Relaxed structures: Cmcm ZrSi2(010) on F-43m BAs(110)

6 cells of ZrSi2(010) on 5 of BAs(110), with [10-2] along [1-11]; the film is strained by +2.8% and −2.9% in the plane and +0.2% along its normal. The learned potential PET-MAD placed the film on the substrate, for up to three pairs of terminations. DFT then relaxed up to 6 Å on each side of the interface, with the rest of the substrate held and the rest of the film rigid, and the same atoms of each slab alone.

The interface (70 As, 70 B, 48 Si and 24 Zr atoms), relaxed in r2SCAN+rVV10:
212
Lattice="-6.7606 4.7805 0 -3.3803 -9.5609 0 0 0 50.4" pbc="T T F"
As -3.384 -8.444 6.745
As -6.764 -3.664 6.745
As -3.384 -3.664 6.745
As -6.764 1.116 6.745
As -3.384 1.116 6.745
B -5.073 -7.442 7.272
B -8.454 -2.662 7.272
B -5.073 -2.662 7.272
B -1.693 -2.662 7.272
B -5.073 2.119 7.272
As -8.451 -5.95 8.586
As -5.071 -5.95 8.586
B -6.762 -4.785 8.571
B -3.381 -4.785 8.571
As -8.451 -1.169 8.586
As -5.071 -1.169 8.586
As -1.69 -1.169 8.586
B -6.762 -0.005 8.571
B -3.381 -0.005 8.571
B -0.001 -0.005 8.571
As -3.378 -8.373 10.272
B -5.068 -7.178 10.289
As -6.758 -3.592 10.272
As -3.378 -3.592 10.272
B -8.448 -2.397 10.289
B -5.068 -2.397 10.289
B -1.688 -2.397 10.289
As -6.758 1.188 10.272
As -3.378 1.188 10.272
B -5.068 2.383 10.289
As -5.07 -5.976 11.964
B -6.761 -4.781 11.964
B -3.38 -4.781 11.964
As -8.451 -1.195 11.964
As -5.07 -1.195 11.964
As -1.69 -1.195 11.964
B -6.761 0 11.964
B -3.38 0 11.964
B 0 0 11.964
As -5.07 3.585 11.964
As -3.38 -8.366 13.655
B -5.07 -7.171 13.655
As -6.761 -3.585 13.655
As -3.38 -3.585 13.655
B -8.451 -2.39 13.655
B -5.07 -2.39 13.655
B -1.69 -2.39 13.655
As -6.761 1.195 13.655
As -3.38 1.195 13.655
B -5.07 2.39 13.655
As -5.07 -5.976 15.345
B -6.761 -4.781 15.345
B -3.38 -4.781 15.345
As -8.451 -1.195 15.345
As -5.07 -1.195 15.345
As -1.69 -1.195 15.345
B -6.761 0 15.345
B -3.38 0 15.345
B 0 0 15.345
As -5.07 3.585 15.345
As -3.38 -8.366 17.035
B -5.07 -7.171 17.035
As -6.761 -3.585 17.035
As -3.38 -3.585 17.035
B -8.451 -2.39 17.035
B -5.07 -2.39 17.035
B -1.69 -2.39 17.035
As -6.761 1.195 17.035
As -3.38 1.195 17.035
B -5.07 2.39 17.035
As -5.07 -5.976 18.725
B -6.761 -4.781 18.725
B -3.38 -4.781 18.725
As -8.451 -1.195 18.725
As -5.07 -1.195 18.725
As -1.69 -1.195 18.725
B -6.761 0 18.725
B -3.38 0 18.725
B 0 0 18.725
As -5.07 3.585 18.725
As -3.38 -8.366 20.415
B -5.07 -7.171 20.415
As -6.761 -3.585 20.415
As -3.38 -3.585 20.415
B -8.451 -2.39 20.415
B -5.07 -2.39 20.415
B -1.69 -2.39 20.415
As -6.761 1.195 20.415
As -3.38 1.195 20.415
B -5.07 2.39 20.415
As -5.07 -5.976 22.105
B -6.761 -4.781 22.105
B -3.38 -4.781 22.105
As -8.451 -1.195 22.105
As -5.07 -1.195 22.105
As -1.69 -1.195 22.105
B -6.761 0 22.105
B -3.38 0 22.105
B 0 0 22.105
As -5.07 3.585 22.105
As -3.38 -8.366 23.795
B -5.07 -7.171 23.795
As -6.761 -3.585 23.795
As -3.38 -3.585 23.795
B -8.451 -2.39 23.795
B -5.07 -2.39 23.795
B -1.69 -2.39 23.795
As -6.761 1.195 23.795
As -3.38 1.195 23.795
B -5.07 2.39 23.795
B -3.379 -4.792 25.446
As -5.073 -1.195 25.446
B -3.375 -9.539 25.507
As -5.086 -5.972 25.5
B -6.78 -4.785 25.497
As -8.453 -1.188 25.462
As -1.674 -1.178 25.473
B -6.756 -0.01 25.472
B -3.371 0.005 25.524
As -5.07 3.57 25.499
As -3.364 -3.573 27.094
B -5.09 -2.456 27.058
B -1.639 -2.429 27.088
B -8.481 -2.344 27.146
As -3.386 -8.317 27.221
B -5.081 -7.146 27.218
As -6.825 -3.58 27.202
As -6.722 1.151 27.182
B -5.063 2.35 27.183
As -3.356 1.164 27.303
B -3.362 -4.68 28.736
As -5.048 -1.275 28.66
B -3.377 -9.472 28.912
As -5.115 -5.834 28.891
B -6.925 -4.698 28.934
As -1.536 -1.359 28.852
As -8.419 -1.165 28.888
As -5.178 3.532 28.869
B -3.325 -0.19 28.968
B -6.698 0.05 28.955
Zr -1.74 0.303 30.939
Zr -6.825 1.89 30.93
Zr -6.764 -5.955 31.044
Zr -3.404 -4.558 31.029
Zr -8.445 -2.951 31.005
Zr -5.112 -1.149 31.162
Si -4.229 1.19 31.726
Si -4.23 -6.904 31.802
Si -9.37 -5.281 31.771
Si -5.88 -3.6 31.764
Si -2.61 -2.1 31.79
Si -7.652 -0.497 31.817
Si -3.381 -8.465 33.338
Si -5.056 -5.245 33.32
Si -3.413 -0.438 33.307
Si -5.112 2.712 33.309
Si -1.731 -3.66 33.357
Si -6.777 -2.079 33.377
Zr -5.928 -7.634 34.161
Zr -2.546 -6.066 34.178
Zr -7.611 -4.468 34.165
Zr -4.244 -2.852 34.178
Zr -0.877 -1.279 34.162
Zr -5.96 0.337 34.179
Si -4.244 -6.847 36.302
Si -6.782 -6.051 36.319
Si -9.315 -5.254 36.302
Si -3.402 -4.457 36.319
Si -5.934 -3.66 36.302
Si -8.473 -2.864 36.319
Si -2.554 -2.067 36.302
Si -5.092 -1.27 36.319
Si -7.624 -0.473 36.302
Si -1.712 0.323 36.319
Si -4.244 1.12 36.302
Si -6.782 1.917 36.319
Zr -3.402 -8.44 38.451
Zr -5.092 -5.253 38.451
Zr -1.712 -3.659 38.451
Zr -6.782 -2.066 38.451
Zr -3.402 -0.472 38.451
Zr -5.092 2.715 38.451
Si -5.936 -7.644 39.246
Si -2.555 -6.05 39.246
Si -7.626 -4.457 39.246
Si -4.246 -2.863 39.246
Si -0.865 -1.27 39.246
Si -5.936 0.324 39.246
Si -6.779 -6.051 40.812
Si -3.399 -4.457 40.812
Si -8.47 -2.864 40.812
Si -5.089 -1.27 40.812
Si -1.709 0.323 40.812
Si -6.779 1.917 40.812
Zr -4.246 -6.849 41.553
Zr -9.317 -5.255 41.553
Zr -5.936 -3.662 41.553
Zr -2.556 -2.068 41.553
Zr -7.626 -0.475 41.553
Zr -4.246 1.119 41.553
Si -3.408 -8.441 43.738
Si -5.933 -7.65 43.719
Si -2.553 -6.057 43.719
Si -5.098 -5.254 43.738
Si -7.623 -4.463 43.719
Si -1.717 -3.661 43.738
Si -4.243 -2.87 43.719
Si -6.788 -2.067 43.738
Si -0.862 -1.276 43.719
Si -3.408 -0.474 43.738
Si -5.933 0.317 43.719
Si -5.098 2.713 43.738

The strained slab of Cmcm ZrSi2(010) alone (48 Si and 24 Zr atoms), relaxed in r2SCAN+rVV10:
72
Lattice="-6.7606 4.7805 0 -3.3803 -9.5609 0 0 0 25.6" pbc="T T F"
Zr -6.78 -6.046 6.554
Zr -3.398 -4.449 6.554
Zr -8.47 -2.858 6.553
Zr -5.088 -1.264 6.555
Zr -1.711 0.331 6.555
Zr -6.779 1.922 6.555
Si -4.245 -6.84 6.87
Si -9.316 -5.248 6.901
Si -5.935 -3.655 6.867
Si -2.553 -2.06 6.894
Si -7.624 -0.468 6.888
Si -4.245 1.126 6.873
Si -3.401 -8.43 8.595
Si -5.088 -5.247 8.59
Si -1.706 -3.655 8.597
Si -6.777 -2.065 8.592
Si -3.4 -0.464 8.596
Si -5.087 2.715 8.597
Zr -5.933 -7.637 9.485
Zr -2.552 -6.044 9.484
Zr -7.624 -4.452 9.483
Zr -4.242 -2.858 9.484
Zr -0.862 -1.263 9.483
Zr -5.934 0.327 9.484
Si -4.241 -6.842 11.602
Si -6.779 -6.046 11.619
Si -9.311 -5.249 11.602
Si -3.399 -4.453 11.619
Si -5.931 -3.655 11.602
Si -8.469 -2.859 11.619
Si -2.551 -2.062 11.602
Si -5.089 -1.266 11.619
Si -7.621 -0.468 11.602
Si -1.709 0.328 11.619
Si -4.241 1.125 11.602
Si -6.779 1.921 11.619
Zr -3.398 -8.435 13.751
Zr -5.088 -5.248 13.751
Zr -1.708 -3.654 13.751
Zr -6.779 -2.061 13.751
Zr -3.398 -0.467 13.751
Zr -5.088 2.719 13.751
Si -5.932 -7.639 14.546
Si -2.552 -6.046 14.546
Si -7.623 -4.452 14.546
Si -4.242 -2.859 14.546
Si -0.862 -1.265 14.546
Si -5.932 0.328 14.546
Si -6.776 -6.046 16.112
Si -3.396 -4.453 16.112
Si -8.466 -2.859 16.112
Si -5.086 -1.266 16.112
Si -1.706 0.328 16.112
Si -6.776 1.921 16.112
Zr -4.243 -6.844 16.852
Zr -9.313 -5.251 16.852
Zr -5.933 -3.657 16.852
Zr -2.553 -2.064 16.852
Zr -7.623 -0.47 16.852
Zr -4.243 1.123 16.852
Si -3.404 -8.437 19.038
Si -5.929 -7.646 19.019
Si -2.549 -6.052 19.019
Si -5.094 -5.25 19.038
Si -7.62 -4.459 19.019
Si -1.714 -3.656 19.038
Si -4.239 -2.865 19.019
Si -6.785 -2.063 19.038
Si -0.859 -1.272 19.019
Si -3.404 -0.469 19.038
Si -5.929 0.322 19.019
Si -5.094 2.718 19.038

The interface (70 As, 70 B, 48 Si and 24 Zr atoms), relaxed in r2SCAN+rVV10:
212
Lattice="-6.7606 4.7805 0 -3.3803 -9.5609 0 0 0 50.4" pbc="T T F"
As -3.384 -8.444 6.681
As -6.764 -3.664 6.681
As -3.384 -3.664 6.681
As -6.764 1.116 6.681
As -3.384 1.116 6.681
B -5.073 -7.442 7.208
B -8.454 -2.662 7.208
B -5.073 -2.662 7.208
B -1.693 -2.662 7.208
B -5.073 2.119 7.208
As -8.451 -5.95 8.522
As -5.071 -5.95 8.522
B -6.762 -4.785 8.507
B -3.381 -4.785 8.507
As -8.451 -1.169 8.522
As -5.071 -1.169 8.522
As -1.69 -1.169 8.522
B -6.762 -0.005 8.507
B -3.381 -0.005 8.507
B -0.001 -0.005 8.507
As -3.378 -8.373 10.208
B -5.068 -7.178 10.225
As -6.758 -3.592 10.208
As -3.378 -3.592 10.208
B -8.448 -2.397 10.225
B -5.068 -2.397 10.225
B -1.688 -2.397 10.225
As -6.758 1.188 10.208
As -3.378 1.188 10.208
B -5.068 2.383 10.225
As -5.07 -5.976 11.9
B -6.761 -4.781 11.9
B -3.38 -4.781 11.9
As -8.451 -1.195 11.9
As -5.07 -1.195 11.9
As -1.69 -1.195 11.9
B -6.761 0 11.9
B -3.38 0 11.9
B 0 0 11.9
As -5.07 3.585 11.9
As -3.38 -8.366 13.591
B -5.07 -7.171 13.591
As -6.761 -3.585 13.591
As -3.38 -3.585 13.591
B -8.451 -2.39 13.591
B -5.07 -2.39 13.591
B -1.69 -2.39 13.591
As -6.761 1.195 13.591
As -3.38 1.195 13.591
B -5.07 2.39 13.591
As -5.07 -5.976 15.281
B -6.761 -4.781 15.281
B -3.38 -4.781 15.281
As -8.451 -1.195 15.281
As -5.07 -1.195 15.281
As -1.69 -1.195 15.281
B -6.761 0 15.281
B -3.38 0 15.281
B 0 0 15.281
As -5.07 3.585 15.281
As -3.38 -8.366 16.971
B -5.07 -7.171 16.971
As -6.761 -3.585 16.971
As -3.38 -3.585 16.971
B -8.451 -2.39 16.971
B -5.07 -2.39 16.971
B -1.69 -2.39 16.971
As -6.761 1.195 16.971
As -3.38 1.195 16.971
B -5.07 2.39 16.971
As -5.07 -5.976 18.661
B -6.761 -4.781 18.661
B -3.38 -4.781 18.661
As -8.451 -1.195 18.661
As -5.07 -1.195 18.661
As -1.69 -1.195 18.661
B -6.761 0 18.661
B -3.38 0 18.661
B 0 0 18.661
As -5.07 3.585 18.661
As -3.38 -8.366 20.351
B -5.07 -7.171 20.351
As -6.761 -3.585 20.351
As -3.38 -3.585 20.351
B -8.451 -2.39 20.351
B -5.07 -2.39 20.351
B -1.69 -2.39 20.351
As -6.761 1.195 20.351
As -3.38 1.195 20.351
B -5.07 2.39 20.351
As -5.07 -5.976 22.041
B -6.761 -4.781 22.041
B -3.38 -4.781 22.041
As -8.451 -1.195 22.041
As -5.07 -1.195 22.041
As -1.69 -1.195 22.041
B -6.761 0 22.041
B -3.38 0 22.041
B 0 0 22.041
As -5.07 3.585 22.041
As -3.38 -8.366 23.731
B -5.07 -7.171 23.731
As -6.761 -3.585 23.731
As -3.38 -3.585 23.731
B -8.451 -2.39 23.731
B -5.07 -2.39 23.731
B -1.69 -2.39 23.731
As -6.761 1.195 23.731
As -3.38 1.195 23.731
B -5.07 2.39 23.731
As -8.461 -5.961 25.416
As -5.053 -5.986 25.41
B -6.753 -4.802 25.419
B -3.372 -4.775 25.435
As -8.446 -1.198 25.431
As -5.081 -1.192 25.415
As -1.697 -1.186 25.4
B -6.766 0.015 25.438
B -3.39 -0.007 25.391
B -0.003 -0.002 25.414
As -3.405 1.217 27.039
As -3.361 -8.406 27.136
B -5.058 -7.215 27.065
As -6.742 -3.611 27.11
As -3.369 -3.576 27.142
B -8.426 -2.453 27.071
B -5.062 -2.412 27.075
B -1.732 -2.354 27.074
B -5.077 2.379 27.071
As -6.803 1.234 27.151
As -4.967 -5.971 28.682
As -5.155 -1.212 28.742
As -1.797 -1.098 28.719
B -6.843 -0.067 28.735
B -3.351 -4.746 28.829
As -8.55 -1.305 28.81
B -0.018 -0.046 28.827
B -3.497 0.154 28.762
As -8.328 -6.049 28.871
B -6.584 -4.736 28.861
Si -5.923 -3.35 30.36
Si -4.039 1.265 30.449
Si -9.386 -4.697 30.715
Si -7.555 -0.035 30.682
Si -4.273 -6.574 30.866
Si -2.384 -1.881 30.858
Zr -6.795 -5.738 31.47
Zr -8.403 -2.426 31.538
Zr -3.394 -4.171 31.562
Zr -5.025 -1.055 31.581
Zr -1.683 0.572 31.621
Zr -6.574 2.246 31.571
Si -3.34 -8.132 33.67
Si -5.891 -7.334 33.685
Si -2.509 -5.737 33.708
Si -5.067 -4.947 33.666
Si -7.565 -4.144 33.663
Si -1.626 -3.357 33.663
Si -4.186 -2.571 33.709
Si -6.716 -1.758 33.674
Si -0.78 -0.981 33.707
Si -3.356 -0.177 33.695
Si -5.852 0.63 33.685
Si -5.004 3.028 33.669
Zr -4.183 -6.543 35.857
Zr -9.254 -4.949 35.857
Zr -5.873 -3.356 35.857
Zr -2.493 -1.762 35.857
Zr -7.563 -0.169 35.857
Zr -4.183 1.425 35.857
Si -6.717 -5.747 36.651
Si -3.337 -4.154 36.651
Si -8.407 -2.56 36.651
Si -5.027 -0.967 36.651
Si -1.647 0.627 36.651
Si -6.717 2.22 36.651
Si -5.87 -7.339 38.203
Si -2.49 -5.746 38.203
Si -7.56 -4.152 38.203
Si -4.18 -2.559 38.203
Si -0.799 -0.965 38.203
Si -5.87 0.628 38.203
Zr -3.336 -8.136 38.999
Zr -5.026 -4.949 38.999
Zr -1.646 -3.356 38.999
Zr -6.716 -1.762 38.999
Zr -3.336 -0.168 38.999
Zr -5.026 3.018 38.999
Si -6.718 -5.742 41.134
Si -3.338 -4.148 41.134
Si -8.408 -2.555 41.134
Si -5.028 -0.961 41.134
Si -1.648 0.632 41.134
Si -6.718 2.226 41.134
Si -4.179 -6.542 41.161
Si -9.249 -4.948 41.161
Si -5.869 -3.355 41.161
Si -2.489 -1.761 41.161
Si -7.559 -0.168 41.161
Si -4.179 1.426 41.161
Zr -5.873 -7.337 43.262
Zr -2.492 -5.743 43.262
Zr -7.563 -4.15 43.262
Zr -4.182 -2.556 43.262
Zr -0.802 -0.963 43.262
Zr -5.873 0.631 43.262
Si -3.337 -8.133 43.87
Si -5.027 -4.946 43.87
Si -1.647 -3.353 43.87
Si -6.717 -1.759 43.87
Si -3.337 -0.166 43.87
Si -5.027 3.021 43.87

The strained slab of Cmcm ZrSi2(010) alone (48 Si and 24 Zr atoms), relaxed in r2SCAN+rVV10:
72
Lattice="-6.7606 4.7805 0 -3.3803 -9.5609 0 0 0 25.92" pbc="T T F"
Si -4.191 -6.542 6.573
Si -9.261 -4.948 6.573
Si -5.881 -3.355 6.573
Si -2.5 -1.761 6.573
Si -7.571 -0.168 6.573
Si -4.191 1.425 6.573
Zr -6.725 -5.745 7.119
Zr -3.345 -4.152 7.119
Zr -8.415 -2.558 7.119
Zr -5.035 -0.965 7.119
Zr -1.655 0.629 7.119
Zr -6.725 2.222 7.119
Si -3.344 -8.134 9.224
Si -5.88 -7.338 9.25
Si -2.5 -5.744 9.25
Si -5.034 -4.947 9.224
Si -7.57 -4.151 9.25
Si -1.654 -3.354 9.224
Si -4.19 -2.557 9.25
Si -6.725 -1.76 9.224
Si -0.81 -0.964 9.25
Si -3.344 -0.167 9.224
Si -5.88 0.63 9.25
Si -5.034 3.02 9.224
Zr -4.19 -6.541 11.388
Zr -9.26 -4.948 11.388
Zr -5.88 -3.354 11.388
Zr -2.5 -1.761 11.388
Zr -7.57 -0.167 11.388
Zr -4.19 1.426 11.388
Si -6.724 -5.746 12.183
Si -3.344 -4.152 12.183
Si -8.414 -2.559 12.183
Si -5.034 -0.965 12.183
Si -1.653 0.628 12.183
Si -6.724 2.222 12.183
Si -5.876 -7.338 13.735
Si -2.496 -5.744 13.735
Si -7.567 -4.151 13.735
Si -4.186 -2.557 13.735
Si -0.806 -0.964 13.735
Si -5.876 0.63 13.735
Zr -3.343 -8.134 14.531
Zr -5.033 -4.947 14.531
Zr -1.652 -3.354 14.531
Zr -6.723 -1.76 14.531
Zr -3.343 -0.167 14.531
Zr -5.033 3.02 14.531
Si -4.185 -6.54 16.693
Si -6.725 -5.74 16.666
Si -9.256 -4.947 16.693
Si -3.344 -4.147 16.666
Si -5.876 -3.353 16.693
Si -8.415 -2.553 16.666
Si -2.495 -1.76 16.693
Si -5.035 -0.96 16.666
Si -7.566 -0.166 16.693
Si -1.654 0.634 16.666
Si -4.185 1.427 16.693
Si -6.725 2.227 16.666
Zr -5.879 -7.335 18.794
Zr -2.499 -5.742 18.794
Zr -7.569 -4.148 18.794
Zr -4.189 -2.555 18.794
Zr -0.809 -0.961 18.794
Zr -5.879 0.632 18.794
Si -3.343 -8.132 19.402
Si -5.034 -4.945 19.402
Si -1.653 -3.351 19.402
Si -6.724 -1.758 19.402
Si -3.343 -0.164 19.402
Si -5.034 3.023 19.402

The interface (70 As, 70 B, 48 Si and 24 Zr atoms), relaxed in r2SCAN+rVV10:
212
Lattice="-6.7606 4.7805 0 -3.3803 -9.5609 0 0 0 50.4" pbc="T T F"
As -3.384 -8.444 6.84
As -6.764 -3.664 6.84
As -3.384 -3.664 6.84
As -6.764 1.116 6.84
As -3.384 1.116 6.84
B -5.073 -7.442 7.367
B -8.454 -2.662 7.367
B -5.073 -2.662 7.367
B -1.693 -2.662 7.367
B -5.073 2.119 7.367
As -8.451 -5.95 8.681
As -5.071 -5.95 8.681
B -6.762 -4.785 8.666
B -3.381 -4.785 8.666
As -8.451 -1.169 8.681
As -5.071 -1.169 8.681
As -1.69 -1.169 8.681
B -6.762 -0.005 8.666
B -3.381 -0.005 8.666
B -0.001 -0.005 8.666
As -3.378 -8.373 10.367
B -5.068 -7.178 10.384
As -6.758 -3.592 10.367
As -3.378 -3.592 10.367
B -8.448 -2.397 10.384
B -5.068 -2.397 10.384
B -1.688 -2.397 10.384
As -6.758 1.188 10.367
As -3.378 1.188 10.367
B -5.068 2.383 10.384
As -5.07 -5.976 12.059
B -6.761 -4.781 12.059
B -3.38 -4.781 12.059
As -8.451 -1.195 12.059
As -5.07 -1.195 12.059
As -1.69 -1.195 12.059
B -6.761 0 12.059
B -3.38 0 12.059
B 0 0 12.059
As -5.07 3.585 12.059
As -3.38 -8.366 13.75
B -5.07 -7.171 13.75
As -6.761 -3.585 13.75
As -3.38 -3.585 13.75
B -8.451 -2.39 13.75
B -5.07 -2.39 13.75
B -1.69 -2.39 13.75
As -6.761 1.195 13.75
As -3.38 1.195 13.75
B -5.07 2.39 13.75
As -5.07 -5.976 15.44
B -6.761 -4.781 15.44
B -3.38 -4.781 15.44
As -8.451 -1.195 15.44
As -5.07 -1.195 15.44
As -1.69 -1.195 15.44
B -6.761 0 15.44
B -3.38 0 15.44
B 0 0 15.44
As -5.07 3.585 15.44
As -3.38 -8.366 17.13
B -5.07 -7.171 17.13
As -6.761 -3.585 17.13
As -3.38 -3.585 17.13
B -8.451 -2.39 17.13
B -5.07 -2.39 17.13
B -1.69 -2.39 17.13
As -6.761 1.195 17.13
As -3.38 1.195 17.13
B -5.07 2.39 17.13
As -5.07 -5.976 18.82
B -6.761 -4.781 18.82
B -3.38 -4.781 18.82
As -8.451 -1.195 18.82
As -5.07 -1.195 18.82
As -1.69 -1.195 18.82
B -6.761 0 18.82
B -3.38 0 18.82
B 0 0 18.82
As -5.07 3.585 18.82
As -3.38 -8.366 20.51
B -5.07 -7.171 20.51
As -6.761 -3.585 20.51
As -3.38 -3.585 20.51
B -8.451 -2.39 20.51
B -5.07 -2.39 20.51
B -1.69 -2.39 20.51
As -6.761 1.195 20.51
As -3.38 1.195 20.51
B -5.07 2.39 20.51
As -5.07 -5.976 22.2
B -6.761 -4.781 22.2
B -3.38 -4.781 22.2
As -8.451 -1.195 22.2
As -5.07 -1.195 22.2
As -1.69 -1.195 22.2
B -6.761 0 22.2
B -3.38 0 22.2
B 0 0 22.2
As -5.07 3.585 22.2
As -3.38 -8.366 23.89
B -5.07 -7.171 23.89
As -6.761 -3.585 23.89
As -3.38 -3.585 23.89
B -8.451 -2.39 23.89
B -5.07 -2.39 23.89
B -1.69 -2.39 23.89
As -6.761 1.195 23.89
As -3.38 1.195 23.89
B -5.07 2.39 23.89
As -8.438 -5.961 25.574
As -5.076 -5.983 25.569
B -10.133 -4.772 25.615
B -6.757 -4.769 25.564
B -3.391 -4.802 25.556
As -8.458 -1.196 25.593
As -5.061 -1.187 25.561
As -1.689 -1.191 25.575
B -6.753 -0.003 25.575
B -3.379 0.004 25.586
B -5.081 -7.208 27.243
As -3.395 -3.617 27.223
As -6.756 -3.539 27.223
B -1.705 -2.453 27.209
B -5.053 -2.391 27.228
As -6.725 1.229 27.231
B -8.447 -2.385 27.309
As -3.376 1.185 27.295
B -5.047 2.407 27.252
As -3.395 -8.369 27.354
B -6.76 -4.727 28.841
As -5.13 -5.978 28.863
As -8.457 -5.907 28.904
B -3.411 -4.805 28.914
As -1.732 -1.298 28.875
As -5.022 -1.154 28.873
B -6.65 0.118 28.918
As -8.363 -1.087 28.961
B -0.1 -0.074 29.029
B -3.33 -0.008 29.007
Si -3.469 -3.826 30.641
Si -6.622 -3.94 30.67
Si -6.563 0.897 30.84
Si -1.644 -2.454 31.032
Si -0.422 0.179 31.048
Si -3.373 0.718 30.95
Si -5.747 -6.621 31.123
Si -5.093 -2.16 31.059
Si -4.865 2.651 31.051
Si -7.574 -1.594 31.201
Si -8.607 -3.696 31.758
Si -3.637 -5.821 31.923
Zr -5.208 -0.281 33.056
Zr -6.77 2.942 33.083
Zr -6.806 -5.103 33.235
Zr -5.085 -8.197 33.266
Zr -3.436 -3.373 33.345
Zr -8.531 -1.832 33.618
Si -5.965 -2.658 34.049
Si -9.366 -4.265 34.12
Si -2.588 -1.002 34.055
Si -7.652 0.607 34.073
Si -4.298 2.095 34.051
Si -4.288 -5.791 34.196
Si -3.442 -7.409 35.642
Si -8.512 -5.815 35.642
Si -5.132 -4.222 35.642
Si -1.752 -2.628 35.642
Si -6.822 -1.035 35.642
Si -3.442 0.559 35.642
Zr -5.978 -6.612 36.438
Zr -2.598 -5.018 36.438
Zr -7.668 -3.425 36.438
Zr -4.288 -1.831 36.438
Zr -0.908 -0.238 36.438
Zr -5.978 1.356 36.438
Si -5.136 -8.207 38.587
Si -4.288 -5.816 38.569
Si -6.826 -5.02 38.587
Si -9.358 -4.223 38.569
Si -3.446 -3.427 38.587
Si -5.978 -2.629 38.569
Si -8.516 -1.833 38.587
Si -2.598 -1.036 38.569
Si -5.136 -0.24 38.587
Si -7.668 0.558 38.569
Si -4.288 2.151 38.569
Si -6.826 2.947 38.587
Zr -3.445 -7.407 40.693
Zr -8.515 -5.814 40.693
Zr -5.135 -4.22 40.693
Zr -1.755 -2.627 40.693
Zr -6.825 -1.033 40.693
Zr -3.445 0.56 40.693
Si -5.979 -6.611 41.601
Si -2.599 -5.018 41.601
Si -7.67 -3.424 41.601
Si -4.289 -1.831 41.601
Si -0.909 -0.237 41.601
Si -5.979 1.356 41.601
Si -5.141 -8.203 43.296
Si -6.831 -5.016 43.296
Si -3.451 -3.422 43.296
Si -8.521 -1.828 43.296
Si -5.141 -0.235 43.296
Si -6.831 2.952 43.296
Zr -4.296 -5.813 43.625
Zr -9.366 -4.219 43.625
Zr -5.986 -2.626 43.625
Zr -2.606 -1.032 43.625
Zr -7.676 0.561 43.625
Zr -4.296 2.155 43.625

The strained slab of Cmcm ZrSi2(010) alone (48 Si and 24 Zr atoms), relaxed in r2SCAN+rVV10:
72
Lattice="-6.7606 4.7805 0 -3.3803 -9.5609 0 0 0 26.88" pbc="T T F"
Si -3.171 -3.216 6.733
Si -2.2 1.475 6.906
Si -6.537 -4.361 7.053
Si -6.146 1.221 7.392
Si -1.295 -2.248 7.615
Si -4.976 -6.017 7.706
Si -2.748 -5.258 7.739
Si -6.898 -0.931 7.697
Si -0.626 -0.015 7.673
Si -5.191 -2.565 7.802
Si -8.623 -3.948 8.079
Si -4.128 1.955 8.246
Zr -5.116 -8.163 9.835
Zr -6.769 -5.069 9.828
Zr -3.332 -3.381 9.807
Zr -5.16 -0.237 9.819
Zr -8.425 -1.793 9.893
Zr -6.711 2.994 9.876
Si -4.213 -5.782 10.533
Si -2.541 -1.003 10.54
Si -9.298 -4.179 10.569
Si -5.916 -2.641 10.573
Si -7.604 0.61 10.58
Si -4.243 2.14 10.657
Si -3.389 -7.385 12.13
Si -8.46 -5.791 12.13
Si -5.079 -4.198 12.13
Si -1.699 -2.604 12.13
Si -6.769 -1.011 12.13
Si -3.389 0.583 12.13
Zr -5.926 -6.588 12.927
Zr -2.545 -4.994 12.927
Zr -7.616 -3.401 12.927
Zr -4.236 -1.808 12.927
Zr -0.855 -0.214 12.927
Zr -5.926 1.379 12.927
Si -5.083 -8.183 15.076
Si -4.235 -5.792 15.058
Si -6.773 -4.996 15.076
Si -9.306 -4.199 15.058
Si -3.393 -3.403 15.076
Si -5.925 -2.606 15.058
Si -8.463 -1.809 15.076
Si -2.545 -1.012 15.058
Si -5.083 -0.216 15.076
Si -7.615 0.582 15.058
Si -4.235 2.175 15.058
Si -6.773 2.971 15.076
Zr -3.392 -7.384 17.182
Zr -8.463 -5.79 17.182
Zr -5.082 -4.197 17.182
Zr -1.702 -2.603 17.182
Zr -6.773 -1.01 17.182
Zr -3.392 0.584 17.182
Si -5.927 -6.587 18.09
Si -2.547 -4.994 18.09
Si -7.617 -3.4 18.09
Si -4.237 -1.807 18.09
Si -0.856 -0.214 18.09
Si -5.927 1.38 18.09
Si -5.089 -8.179 19.785
Si -6.779 -4.992 19.785
Si -3.398 -3.398 19.785
Si -8.469 -1.805 19.785
Si -5.089 -0.211 19.785
Si -6.779 2.976 19.785
Zr -4.243 -5.789 20.114
Zr -9.314 -4.195 20.114
Zr -5.934 -2.602 20.114
Zr -2.553 -1.008 20.114
Zr -7.624 0.585 20.114
Zr -4.243 2.179 20.114
